Relaxed structures from a DFT study of the gas-phase reaction MoF6 + SiH3NHSiH3 → Mo(N(SiH3)2)F5 + HF; second reactant: a molecular model of an imide bridge, surface modeled: silicon nitride

They can include metastable forms and fragments. Learned potentials proposed many of the starting structures.

A free molecule (5 F, 6 H, 1 Mo, 1 N and 2 Si atoms, singlet), relaxed in ωB97X-D3(BJ):
15
pbc="F F F"
Mo 0.307 -0.965 -1.233
F -1.272 -0.399 -1.994
F 0.606 -2.063 -2.704
F -0.51 -2.42 -0.459
F 1.877 -1.487 -0.432
F 1.203 0.337 -2.177
Si -1.006 1.66 0.038
H -0.562 2.573 1.119
H -2.434 1.312 0.209
H -0.727 2.246 -1.287
N -0.054 0.173 0.222
Si 0.539 -0.186 1.857
H 1.874 0.437 2.002
H -0.427 0.431 2.798
H 0.586 -1.649 2.04
